Relaxed structures from a DFT study of W on Se's site in free-standing monolayer WSe2 (2H) under 2% biaxial tension

They can include metastable forms and reference structures, such as a clean host or a free molecule. Learned potentials proposed many of the starting structures, and made any amorphous part.

A slab (Se71W37, charge +1, net moment 1 μB), relaxed in r2SCAN+rVV10:
108
Lattice="20.191 0 0 -10.0955 17.4859 0 0 0 19" pbc="T T F"
Se 1.707 5.076 7.741
Se 8.235 16.383 7.741
Se 3.465 1.917 7.838
Se -8.342 16.441 7.839
Se 5.097 4.886 7.899
Se 8.456 4.851 7.947
Se -0.019 7.828 7.929
Se 6.761 7.777 7.914
Se 10.132 7.75 7.947
Se 3.391 7.86 7.879
Se 1.657 10.72 7.923
Se 5.033 10.694 7.903
Se 8.423 10.656 7.914
Se 11.805 10.652 7.947
Se 6.666 13.533 7.878
Se 10.095 13.543 7.899
Se 3.322 13.605 7.923
Se 4.989 16.503 7.929
Se 10.112 1.947 7.972
Se 13.48 1.944 7.969
Se 16.871 1.933 7.959
Se 6.749 1.965 7.959
Se -1.651 4.822 7.959
Se 11.816 4.844 7.972
Se 15.182 4.834 7.986
Se 13.491 7.745 7.972
Se -3.357 7.754 7.969
Se -5.043 10.669 7.972
Se -1.705 10.705 7.958
Se -6.74 13.573 7.959
Se -3.389 13.608 7.973
Se -0.034 13.62 7.956
Se -5.044 16.512 7.959
Se -1.701 16.531 7.973
Se 1.654 16.524 7.958
Se 0.09 1.891 8.081
W 1.927 3.2 9.363
W 9.969 17.131 9.363
W 0.042 5.863 9.54
W 3.405 5.92 9.501
W 5.065 8.767 9.548
W 6.718 11.63 9.547
W 8.354 14.491 9.501
W 6.721 17.432 9.54
W 3.353 0.007 9.573
W 6.705 0.021 9.609
W 10.084 0.008 9.614
W -1.632 2.885 9.645
W 8.427 2.925 9.607
W 11.8 2.907 9.619
W 15.183 2.88 9.613
W 5.037 2.952 9.561
W -3.316 5.811 9.613
W 6.76 5.842 9.563
W 10.123 5.821 9.601
W 13.492 5.81 9.622
W -5.031 8.727 9.619
W 8.433 8.731 9.569
W 11.798 8.723 9.601
W -1.687 8.761 9.599
W 1.696 8.776 9.554
W 10.099 11.624 9.563
W 13.458 11.639 9.607
W -3.378 11.663 9.615
W -0.016 11.673 9.592
W 3.353 11.664 9.563
W 5.025 14.543 9.554
W -5.079 14.582 9.609
W -1.707 14.585 9.612
W 1.66 14.577 9.592
W 11.74 14.562 9.561
W 3.347 17.48 9.599
W 0.538 1.632 10.661
Se 16.9 1.868 11.246
Se 3.276 1.971 11.218
Se 6.703 1.982 11.233
Se -1.581 4.83 11.246
Se 1.748 4.949 11.156
Se 5.05 4.913 11.18
Se 8.422 4.872 11.237
Se 0.025 7.792 11.203
Se 3.389 7.814 11.189
Se 6.74 7.783 11.203
Se 10.104 7.766 11.236
Se -1.683 10.698 11.248
Se 1.683 10.698 11.216
Se 5.044 10.688 11.201
Se 8.407 10.671 11.203
Se 11.769 10.67 11.237
Se -6.779 13.604 11.233
Se -0.015 13.608 11.243
Se 3.355 13.593 11.216
Se 6.705 13.557 11.189
Se 10.048 13.57 11.18
Se 8.365 16.411 11.156
Se -5.082 16.534 11.243
Se 1.672 16.509 11.248
Se 5.042 16.482 11.203
Se -8.482 16.578 11.218
Se 10.101 1.948 11.258
Se 13.488 1.924 11.257
Se 11.799 4.85 11.259
Se 15.191 4.829 11.256
Se -3.336 7.757 11.257
Se 13.477 7.756 11.259
Se -5.05 10.678 11.258
Se -3.393 13.612 11.254
Se -1.707 16.532 11.254

A slab (Se71W37, charge +1, net moment 3 μB), relaxed in r2SCAN+rVV10:
108
Lattice="20.191 0 0 -10.0955 17.4859 0 0 0 19" pbc="T T F"
Se 0.024 1.928 7.812
Se 1.68 4.98 7.774
Se 8.304 16.455 7.773
Se 3.411 1.909 7.875
Se 10.105 1.947 7.936
Se 6.736 1.955 7.933
Se 13.475 1.95 7.928
Se 16.861 1.957 7.901
Se -1.677 4.819 7.901
Se 15.162 4.847 7.938
Se 5.071 4.857 7.887
Se 8.434 4.853 7.922
Se 11.798 4.852 7.936
Se -3.364 7.755 7.929
Se -0.019 7.806 7.892
Se 3.375 7.81 7.877
Se 6.745 7.772 7.898
Se 10.115 7.76 7.92
Se 13.475 7.757 7.936
Se -5.047 10.676 7.936
Se -1.7 10.697 7.922
Se 1.667 10.707 7.896
Se 5.041 10.689 7.889
Se 8.42 10.672 7.898
Se 11.793 10.67 7.922
Se -6.738 13.589 7.933
Se -3.38 13.605 7.94
Se -0.021 13.612 7.922
Se 3.339 13.603 7.895
Se 6.702 13.572 7.877
Se 10.108 13.58 7.886
Se -8.361 16.491 7.874
Se -5.042 16.511 7.942
Se -1.695 16.525 7.939
Se 1.664 16.524 7.922
Se 5.009 16.513 7.892
W 1.732 3.026 9.402
W 10.024 17.386 9.402
W -1.586 2.858 9.538
W 5.03 2.932 9.549
W 0.023 5.835 9.504
W 3.369 5.85 9.496
W 6.738 5.834 9.545
W 8.422 8.738 9.548
W 1.682 8.761 9.529
W 5.055 8.752 9.532
W 6.726 11.647 9.532
W 10.095 11.648 9.545
W 3.358 11.661 9.538
W 5.032 14.563 9.529
W 8.397 14.557 9.495
W 11.753 14.577 9.548
W 6.737 17.462 9.504
W 3.366 -0.001 9.575
W 6.719 0.013 9.584
W 10.09 0.006 9.578
W 13.453 0.002 9.559
W 8.419 2.92 9.576
W 11.794 2.912 9.58
W 15.18 2.899 9.569
W -3.333 5.805 9.569
W 10.108 5.826 9.571
W 13.478 5.818 9.582
W -5.038 8.73 9.58
W -1.688 8.748 9.559
W 11.787 8.733 9.571
W 13.458 11.649 9.576
W -3.373 11.659 9.578
W -0.008 11.664 9.558
W -5.065 14.575 9.584
W -1.694 14.578 9.578
W 1.673 14.576 9.558
W 0.595 1.599 11.1
Se 1.684 4.881 11.134
Se 8.393 16.501 11.134
Se 10.102 1.948 11.221
Se 13.489 1.933 11.213
Se 16.923 1.905 11.173
Se 3.305 1.953 11.226
Se 6.711 1.97 11.211
Se -1.601 4.792 11.173
Se 15.178 4.837 11.216
Se 5.034 4.887 11.172
Se 8.411 4.868 11.208
Se 11.79 4.854 11.222
Se -3.343 7.752 11.213
Se 0.011 7.768 11.171
Se 3.365 7.777 11.162
Se 6.729 7.778 11.185
Se 10.097 7.771 11.208
Se 13.469 7.762 11.222
Se -5.049 10.678 11.222
Se -1.68 10.686 11.209
Se 1.684 10.688 11.188
Se 5.045 10.688 11.179
Se 8.407 10.683 11.185
Se 11.768 10.681 11.208
Se -6.763 13.603 11.211
Se -3.376 13.602 11.223
Se -0.002 13.601 11.208
Se 3.364 13.598 11.187
Se 6.726 13.597 11.161
Se 10.063 13.597 11.172
Se -5.051 16.517 11.227
Se -1.689 16.523 11.223
Se 1.683 16.512 11.209
Se 5.057 16.507 11.17
Se -8.452 16.561 11.226

A slab (Se71W37, charge +2), relaxed in HSE06:
108
Lattice="20.1177 0 0 -10.0589 17.4225 0 0 0 19" pbc="T T F"
Se 0 1.936 7.749
Se 3.396 1.897 7.906
Se 16.724 1.897 7.908
Se 5.031 4.841 7.948
Se 15.088 4.84 7.949
Se -1.664 4.895 7.908
Se 1.664 4.896 7.906
Se 0 7.8 7.94
Se 10.059 13.549 7.949
Se -8.328 16.437 7.908
Se -4.981 16.426 7.94
Se 4.981 16.427 7.94
Se 8.329 16.438 7.908
Se 6.721 1.936 7.957
Se 10.059 1.938 7.964
Se 13.398 1.936 7.957
Se 8.385 4.841 7.962
Se 11.734 4.841 7.963
Se 6.709 7.745 7.962
Se 10.06 7.743 7.963
Se 13.41 7.744 7.963
Se -3.359 7.756 7.958
Se 3.36 7.756 7.957
Se -5.031 10.646 7.964
Se 5.031 10.646 7.964
Se 8.383 10.644 7.962
Se 11.736 10.644 7.963
Se -1.679 10.659 7.964
Se 1.68 10.659 7.963
Se -6.698 13.539 7.958
Se -3.344 13.543 7.964
Se 3.344 13.543 7.963
Se 6.699 13.539 7.957
Se 0 13.551 7.966
Se -1.665 16.451 7.964
Se 1.665 16.451 7.964
W 0 0.052 9.5
W -1.631 2.878 9.5
W 1.634 2.879 9.496
W 10.059 0.004 9.608
W 5.022 2.9 9.579
W 8.384 2.906 9.604
W 11.734 2.906 9.604
W 15.096 2.899 9.58
W -3.345 5.803 9.58
W 3.346 5.803 9.579
W 6.702 5.805 9.598
W 10.059 5.81 9.605
W 13.417 5.805 9.599
W 0 5.85 9.553
W -5.032 8.712 9.604
W -1.678 8.72 9.598
W 1.679 8.72 9.598
W 5.032 8.712 9.604
W 8.385 8.71 9.605
W 11.734 8.71 9.605
W -6.707 11.613 9.604
W -3.356 11.613 9.608
W 0 11.618 9.608
W 3.357 11.613 9.607
W 6.707 11.613 9.604
W 10.059 11.62 9.599
W -8.382 14.527 9.58
W -5.023 14.513 9.599
W -1.674 14.517 9.608
W 1.674 14.517 9.608
W 5.023 14.513 9.598
W 8.383 14.527 9.58
W -6.669 17.401 9.553
W -3.345 17.42 9.598
W 3.345 17.42 9.598
W 6.669 17.401 9.554
W 0.005 1.937 11.116
Se 3.314 1.912 11.188
Se 6.696 1.938 11.234
Se 10.059 1.94 11.248
Se 13.422 1.938 11.234
Se 16.804 1.912 11.189
Se -1.636 4.818 11.19
Se 1.637 4.818 11.188
Se 5.018 4.833 11.228
Se 8.379 4.842 11.243
Se 11.739 4.842 11.243
Se 15.101 4.832 11.228
Se -3.349 7.734 11.234
Se 3.35 7.733 11.234
Se 6.707 7.739 11.243
Se 10.059 7.743 11.247
Se 13.412 7.739 11.243
Se 0.001 7.756 11.231
Se -5.033 10.645 11.248
Se -1.678 10.649 11.247
Se 1.679 10.648 11.247
Se 5.034 10.645 11.248
Se 8.386 10.649 11.243
Se 11.732 10.649 11.243
Se -3.353 13.548 11.247
Se 3.353 13.548 11.247
Se -6.713 13.558 11.234
Se 6.713 13.558 11.234
Se 10.059 13.565 11.228
Se -5.018 16.448 11.231
Se 5.019 16.448 11.231
Se -8.38 16.5 11.189
Se -1.674 16.456 11.247
Se 1.675 16.456 11.247
Se 8.381 16.5 11.189
Se 0 13.551 11.251

A slab (Se71W37, charge +1, net moment 1 μB), relaxed in HSE06:
108
Lattice="20.1177 0 0 -10.0589 17.4225 0 0 0 19" pbc="T T F"
Se 0 1.936 7.835
Se 3.406 1.901 7.823
Se 16.715 1.904 7.826
Se -1.673 4.899 7.826
Se 1.673 4.903 7.823
Se -8.327 16.426 7.824
Se 8.327 16.427 7.824
Se 6.724 1.934 7.881
Se 10.06 1.934 7.891
Se 13.396 1.934 7.882
Se 5.036 4.843 7.877
Se 8.387 4.84 7.883
Se 11.732 4.84 7.884
Se 15.083 4.843 7.878
Se 6.708 7.747 7.883
Se 10.059 7.743 7.885
Se 13.41 7.747 7.884
Se -3.36 7.758 7.882
Se 0 7.775 7.887
Se 3.36 7.759 7.881
Se -5.027 10.648 7.891
Se 5.028 10.648 7.89
Se 8.381 10.644 7.883
Se 11.738 10.644 7.883
Se -1.677 10.655 7.894
Se 1.677 10.655 7.893
Se -6.696 13.537 7.882
Se -3.346 13.546 7.894
Se 3.347 13.547 7.893
Se 6.696 13.537 7.881
Se 10.059 13.544 7.877
Se 0 13.551 7.899
Se -5.001 16.438 7.887
Se 5.003 16.439 7.887
Se -1.669 16.451 7.894
Se 1.67 16.451 7.893
W 1.749 2.946 9.439
W 18.373 2.943 9.446
W 10.059 17.341 9.442
W 6.715 0.003 9.529
W 10.059 0 9.535
W 13.403 0.003 9.529
W 5.036 2.898 9.508
W 8.385 2.906 9.527
W 11.734 2.906 9.528
W 15.083 2.898 9.508
W -3.35 5.815 9.509
W 0 5.817 9.498
W 3.351 5.816 9.507
W 6.71 5.809 9.52
W 10.059 5.808 9.524
W 13.409 5.809 9.52
W -1.683 8.718 9.529
W 1.683 8.718 9.529
W 5.033 8.712 9.527
W 8.384 8.711 9.524
W 11.735 8.711 9.525
W 15.086 8.712 9.528
W -3.353 11.615 9.535
W 0 11.615 9.537
W 3.354 11.615 9.535
W 6.707 11.612 9.527
W 10.059 11.611 9.52
W 13.411 11.612 9.528
W -8.374 14.517 9.508
W -5.027 14.51 9.529
W -1.676 14.519 9.537
W 1.677 14.519 9.537
W 5.027 14.51 9.529
W 8.375 14.517 9.508
W -6.697 17.417 9.498
W 6.698 17.418 9.498
W 0.009 1.935 10.951
Se 3.344 1.928 11.144
Se 16.774 1.928 11.145
Se -1.665 4.835 11.146
Se 1.666 4.835 11.143
Se 5.029 4.839 11.147
Se 15.089 4.839 11.149
Se 10.059 13.552 11.148
Se -8.38 16.467 11.145
Se 8.381 16.466 11.144
Se 6.704 1.942 11.164
Se 10.059 1.94 11.17
Se 13.414 1.941 11.164
Se 8.382 4.843 11.164
Se 11.736 4.843 11.165
Se -3.356 7.739 11.165
Se 0 7.743 11.156
Se 3.357 7.739 11.164
Se 6.709 7.741 11.164
Se 10.059 7.743 11.165
Se 13.409 7.741 11.165
Se -5.033 10.645 11.171
Se -1.678 10.647 11.176
Se 1.679 10.646 11.175
Se 5.034 10.645 11.17
Se 8.386 10.646 11.164
Se 11.732 10.646 11.165
Se -6.712 13.55 11.164
Se -3.354 13.549 11.176
Se 3.355 13.549 11.175
Se 0 13.551 11.177
Se 6.712 13.55 11.164
Se -5.029 16.455 11.156
Se -1.676 16.457 11.176
Se 1.676 16.457 11.176
Se 5.03 16.455 11.156

A slab (Se71W37), relaxed in HSE06:
108
Lattice="20.1177 0 0 -10.0589 17.4225 0 0 0 19" pbc="T T F"
Se 1.717 5.088 7.733
Se 8.188 16.295 7.733
Se 3.432 1.931 7.901
Se 5.081 4.873 7.913
Se -0.017 7.808 7.927
Se 3.38 7.848 7.882
Se 6.739 7.75 7.922
Se 8.393 10.614 7.921
Se 1.644 10.691 7.922
Se 5.01 10.658 7.904
Se 6.629 13.475 7.881
Se 10.056 13.489 7.912
Se 3.299 13.557 7.922
Se -8.338 16.387 7.899
Se 4.965 16.438 7.927
Se 10.076 1.942 7.983
Se 13.441 1.934 7.977
Se 16.835 1.918 7.978
Se 6.713 1.963 7.978
Se -1.625 4.788 7.978
Se 8.428 4.833 7.959
Se 11.784 4.822 7.984
Se 15.148 4.805 8.003
Se -3.337 7.719 7.977
Se 10.102 7.718 7.957
Se 13.451 7.709 7.984
Se -5.026 10.629 7.983
Se 11.764 10.61 7.958
Se -1.705 10.672 7.963
Se -6.726 13.53 7.977
Se -3.389 13.567 7.985
Se -0.046 13.577 7.959
Se -5.046 16.464 7.976
Se -1.709 16.478 7.985
Se 1.641 16.467 7.963
Se 0.113 1.87 8.116
W 1.874 3.254 9.402
W 9.857 17.075 9.401
W 0.077 5.858 9.537
W 3.398 5.922 9.505
W 5.047 8.744 9.547
W 6.686 11.583 9.547
W 8.306 14.422 9.505
W 6.701 17.332 9.537
W 3.347 0.002 9.612
W 6.669 0.024 9.623
W 10.042 0.009 9.618
W -1.593 2.855 9.649
W 8.397 2.915 9.615
W 11.765 2.892 9.624
W 15.143 2.852 9.62
W 5.021 2.962 9.577
W -3.281 5.787 9.62
W 6.739 5.826 9.569
W 10.093 5.797 9.607
W 13.457 5.781 9.629
W -5.005 8.691 9.624
W -1.679 8.735 9.598
W 8.405 8.698 9.572
W 11.762 8.687 9.607
W 1.687 8.76 9.551
W -3.369 11.625 9.618
W -0.021 11.638 9.59
W 3.334 11.626 9.559
W 10.059 11.577 9.569
W 13.409 11.596 9.615
W -5.068 14.538 9.622
W -1.709 14.537 9.617
W 1.646 14.525 9.59
W 4.993 14.485 9.55
W 11.681 14.496 9.577
W 3.332 17.413 9.598
W 0.66 1.555 10.652
Se 16.866 1.836 11.238
Se 3.27 1.992 11.238
Se 6.679 1.982 11.24
Se -1.539 4.802 11.237
Se 5.032 4.916 11.186
Se 8.396 4.857 11.238
Se 1.755 4.98 11.184
Se 10.071 7.736 11.235
Se 0.03 7.774 11.198
Se 3.376 7.808 11.186
Se 6.715 7.762 11.201
Se 8.371 10.63 11.201
Se 11.727 10.627 11.238
Se -1.678 10.663 11.244
Se 1.672 10.668 11.21
Se 5.018 10.654 11.197
Se 3.333 13.545 11.21
Se 6.662 13.498 11.186
Se 9.994 13.51 11.186
Se -6.759 13.551 11.239
Se -0.021 13.563 11.24
Se 8.301 16.316 11.182
Se 1.662 16.448 11.244
Se 5.018 16.414 11.197
Se -8.472 16.496 11.239
Se 10.068 1.941 11.258
Se 13.448 1.909 11.257
Se 11.767 4.828 11.26
Se 15.158 4.799 11.254
Se -3.311 7.726 11.257
Se 13.438 7.722 11.26
Se -5.029 10.636 11.258
Se -3.385 13.565 11.256
Se -5.061 16.472 11.267
Se -1.705 16.475 11.256

A slab (Se71W37, net moment 2 μB), relaxed in HSE06:
108
Lattice="20.1177 0 0 -10.0589 17.4225 0 0 0 19" pbc="T T F"
Se 3.511 1.857 7.763
Se 16.607 1.857 7.763
Se 6.771 1.914 7.878
Se 10.059 1.919 7.896
Se 13.347 1.914 7.878
Se 0 2.011 7.92
Se -1.689 4.906 7.865
Se 1.689 4.906 7.866
Se 5.056 4.859 7.9
Se 8.395 4.856 7.906
Se 11.722 4.856 7.905
Se 15.062 4.86 7.899
Se 6.715 7.774 7.935
Se 10.059 7.777 7.935
Se 13.402 7.774 7.935
Se -3.349 13.524 7.944
Se 0 13.514 7.944
Se 3.349 13.523 7.944
Se -4.999 16.416 7.914
Se -1.662 16.418 7.912
Se 1.662 16.418 7.912
Se 4.999 16.416 7.913
Se -8.402 16.502 7.94
Se 8.402 16.502 7.94
Se -3.368 7.745 7.95
Se 0 7.727 7.968
Se 3.368 7.745 7.951
Se -1.678 10.621 7.962
Se 1.678 10.62 7.963
Se -5.038 10.657 7.959
Se 5.039 10.657 7.959
Se 8.389 10.682 7.957
Se 11.729 10.682 7.957
Se -6.72 13.57 7.954
Se 6.72 13.57 7.954
Se 10.059 13.597 7.969
W 1.929 2.928 9.398
W 18.189 2.929 9.397
W 3.394 0.015 9.525
W 16.724 0.015 9.525
W 5.096 2.887 9.497
W 8.404 2.903 9.535
W 11.714 2.903 9.535
W 15.022 2.888 9.497
W 13.394 5.819 9.549
W -3.325 17.412 9.54
W 0 17.408 9.548
W 3.325 17.412 9.54
W 0 0.112 9.596
W 0 5.771 9.586
W 3.367 5.784 9.557
W 6.724 5.818 9.55
W 10.059 5.822 9.553
W 16.751 5.784 9.556
W -1.682 8.684 9.601
W 1.682 8.683 9.601
W 5.041 8.714 9.59
W 8.387 8.733 9.582
W 11.731 8.733 9.582
W 15.077 8.714 9.589
W -6.711 11.637 9.598
W -3.352 11.602 9.596
W 0 11.589 9.597
W 3.352 11.602 9.597
W 6.712 11.637 9.598
W 10.059 11.65 9.6
W -5.018 14.509 9.579
W -1.671 14.499 9.575
W 1.672 14.499 9.575
W 5.019 14.509 9.579
W -8.378 14.574 9.592
W 8.379 14.574 9.592
W -0.001 2.539 10.909
Se 3.436 1.933 11.149
Se 16.682 1.933 11.148
Se 6.738 1.932 11.17
Se 10.059 1.93 11.181
Se 13.38 1.932 11.169
Se -1.68 4.762 11.223
Se 1.679 4.761 11.223
Se 5.065 4.81 11.168
Se 8.393 4.837 11.184
Se 11.726 4.837 11.184
Se 15.053 4.81 11.168
Se -3.371 7.707 11.221
Se 0 7.704 11.233
Se 3.372 7.707 11.221
Se 6.72 7.739 11.214
Se 10.059 7.748 11.211
Se 13.398 7.739 11.213
Se -5.038 10.649 11.233
Se -1.679 10.624 11.237
Se 1.679 10.624 11.237
Se 5.038 10.649 11.233
Se 8.387 10.667 11.233
Se 11.731 10.667 11.233
Se -3.346 13.546 11.224
Se 0 13.538 11.221
Se 3.347 13.547 11.224
Se -6.708 13.586 11.23
Se 6.709 13.586 11.23
Se 10.059 13.607 11.23
Se -1.668 16.449 11.196
Se 1.669 16.45 11.196
Se -5.008 16.465 11.184
Se 5.009 16.465 11.184
Se -8.374 16.566 11.211
Se 8.374 16.566 11.211

A slab (Se71W37), relaxed in HSE06:
108
Lattice="20.1177 0 0 -10.0589 17.4225 0 0 0 19" pbc="T T F"
Se 3.525 1.851 7.759
Se 16.597 1.855 7.76
Se 6.779 1.912 7.88
Se 10.06 1.918 7.9
Se 13.341 1.912 7.88
Se -0.001 2.024 7.944
Se -1.692 4.916 7.862
Se 1.688 4.913 7.864
Se 5.059 4.859 7.902
Se 8.396 4.856 7.91
Se 11.721 4.857 7.91
Se 15.057 4.86 7.902
Se 6.716 7.775 7.94
Se 10.058 7.778 7.939
Se 13.401 7.775 7.939
Se -3.347 13.523 7.949
Se 0.001 13.513 7.95
Se 3.349 13.523 7.95
Se -4.995 16.413 7.919
Se -1.66 16.416 7.917
Se 1.662 16.417 7.918
Se 4.998 16.415 7.92
Se -8.398 16.503 7.941
Se 8.4 16.503 7.94
Se -3.371 7.747 7.954
Se -0.001 7.734 7.965
Se 3.37 7.744 7.955
Se -1.678 10.622 7.967
Se 1.679 10.622 7.967
Se -5.039 10.658 7.963
Se 5.039 10.657 7.964
Se 8.388 10.682 7.961
Se 11.729 10.682 7.961
Se -6.719 13.569 7.958
Se 6.719 13.569 7.959
Se 10.059 13.597 7.972
W 1.957 2.933 9.395
W 18.163 2.94 9.396
W 3.396 0.014 9.527
W 16.725 0.016 9.528
W 5.106 2.886 9.499
W 8.406 2.902 9.539
W 11.712 2.902 9.539
W 15.013 2.887 9.499
W -3.322 17.412 9.545
W 3.323 17.413 9.545
W 0 0.103 9.599
W -0.004 5.782 9.583
W 3.368 5.781 9.557
W 6.724 5.819 9.554
W 10.058 5.823 9.558
W 13.392 5.82 9.554
W 16.748 5.785 9.557
W -1.681 8.684 9.603
W 1.681 8.683 9.604
W 5.041 8.715 9.594
W 8.387 8.734 9.587
W 11.73 8.734 9.587
W 15.075 8.716 9.594
W -6.712 11.637 9.603
W -3.352 11.602 9.602
W 0 11.589 9.602
W 3.353 11.602 9.602
W 6.711 11.637 9.603
W 10.059 11.651 9.604
W -5.017 14.508 9.584
W -1.67 14.498 9.58
W 1.672 14.499 9.581
W 5.019 14.509 9.584
W -8.378 14.574 9.595
W 8.379 14.575 9.595
W 0.001 17.407 9.553
W 0.002 2.541 10.858
Se 3.446 1.933 11.153
Se 6.743 1.931 11.174
Se 10.059 1.929 11.187
Se 13.376 1.932 11.175
Se 16.674 1.936 11.153
Se -1.678 4.767 11.223
Se 1.672 4.761 11.22
Se 5.066 4.808 11.171
Se 8.393 4.837 11.188
Se 11.725 4.838 11.188
Se 15.051 4.81 11.171
Se -3.372 7.706 11.223
Se -0.001 7.706 11.236
Se 3.371 7.703 11.223
Se 6.72 7.739 11.218
Se 10.059 7.749 11.216
Se 13.397 7.739 11.218
Se -5.038 10.65 11.238
Se -1.679 10.623 11.241
Se 1.68 10.622 11.241
Se 5.038 10.649 11.239
Se 8.387 10.667 11.238
Se 11.73 10.667 11.238
Se -3.346 13.546 11.23
Se 0.001 13.537 11.228
Se 3.347 13.546 11.23
Se -6.708 13.586 11.234
Se 6.709 13.587 11.235
Se 10.059 13.608 11.234
Se -1.667 16.448 11.201
Se 1.669 16.449 11.202
Se -5.007 16.464 11.187
Se 5.009 16.466 11.188
Se -8.372 16.565 11.215
Se 8.374 16.566 11.216

A slab (Se71W37, charge -1, net moment 1 μB), relaxed in r2SCAN+rVV10:
108
Lattice="20.191 0 0 -10.0955 17.4859 0 0 0 19" pbc="T T F"
Se 1.712 5.074 7.732
Se 8.242 16.382 7.733
Se 3.418 1.93 7.906
Se 8.451 4.849 7.943
Se 5.083 4.879 7.903
Se 10.133 7.749 7.941
Se -0.015 7.831 7.91
Se 6.756 7.776 7.909
Se 3.385 7.859 7.875
Se -1.707 10.709 7.948
Se 1.653 10.726 7.911
Se 5.03 10.696 7.895
Se 8.422 10.661 7.909
Se 11.804 10.657 7.943
Se 6.665 13.54 7.875
Se -0.041 13.624 7.947
Se 3.316 13.606 7.911
Se 10.094 13.558 7.903
Se -8.375 16.473 7.905
Se 1.651 16.524 7.948
Se 4.99 16.498 7.91
Se 0.103 1.884 7.976
Se 10.111 1.946 7.966
Se 13.493 1.94 7.958
Se 16.901 1.919 7.954
Se 6.733 1.96 7.964
Se -1.624 4.804 7.954
Se 11.824 4.839 7.965
Se 15.205 4.821 7.979
Se -3.346 7.745 7.958
Se 13.499 7.74 7.965
Se -5.042 10.671 7.966
Se -6.743 13.588 7.964
Se -3.397 13.617 7.972
Se -5.068 16.526 7.973
Se -1.713 16.534 7.972
W 1.833 3.218 9.417
W 9.912 17.204 9.417
W 0.071 5.876 9.525
W 3.391 5.924 9.5
W 1.69 8.786 9.542
W 5.061 8.771 9.539
W 6.713 11.632 9.539
W 5.014 14.544 9.542
W 8.344 14.502 9.5
W 6.725 17.401 9.526
W 3.356 0.003 9.621
W 6.7 0.018 9.616
W 10.082 0.006 9.606
W -1.556 2.841 9.613
W 8.426 2.922 9.6
W 11.808 2.901 9.607
W 15.204 2.864 9.599
W 5.033 2.957 9.568
W -3.291 5.801 9.598
W 6.754 5.843 9.557
W 10.126 5.817 9.592
W 13.508 5.801 9.61
W -5.021 8.723 9.607
W 8.431 8.732 9.56
W 11.803 8.721 9.592
W -1.682 8.763 9.584
W 10.095 11.629 9.557
W 13.46 11.641 9.6
W -3.377 11.666 9.606
W -0.017 11.678 9.58
W 3.348 11.668 9.551
W -5.078 14.588 9.616
W -1.709 14.587 9.607
W 1.656 14.577 9.58
W 11.735 14.562 9.568
W 3.349 17.475 9.584
W 0.633 1.58 10.779
Se 10.106 1.948 11.246
Se 13.503 1.919 11.241
Se 16.946 1.853 11.215
Se 3.299 2 11.242
Se 6.704 1.984 11.233
Se -1.544 4.798 11.215
Se 11.81 4.845 11.244
Se 15.217 4.814 11.237
Se 5.042 4.92 11.18
Se 8.421 4.872 11.225
Se 1.74 4.978 11.183
Se -3.323 7.747 11.241
Se 13.487 7.749 11.244
Se 0.025 7.797 11.191
Se 3.382 7.823 11.178
Se 6.736 7.785 11.193
Se 10.107 7.765 11.222
Se -5.047 10.674 11.246
Se -1.682 10.697 11.234
Se 1.679 10.703 11.203
Se 5.038 10.692 11.19
Se 8.404 10.674 11.192
Se 11.77 10.671 11.224
Se -6.778 13.601 11.232
Se -0.016 13.609 11.233
Se 3.349 13.595 11.203
Se 6.694 13.56 11.178
Se 10.038 13.573 11.18
Se 8.338 16.405 11.182
Se -8.495 16.54 11.243
Se 1.673 16.509 11.234
Se 5.039 16.48 11.191
Se -3.39 13.61 11.25
Se -5.072 16.528 11.268
Se -1.704 16.532 11.25
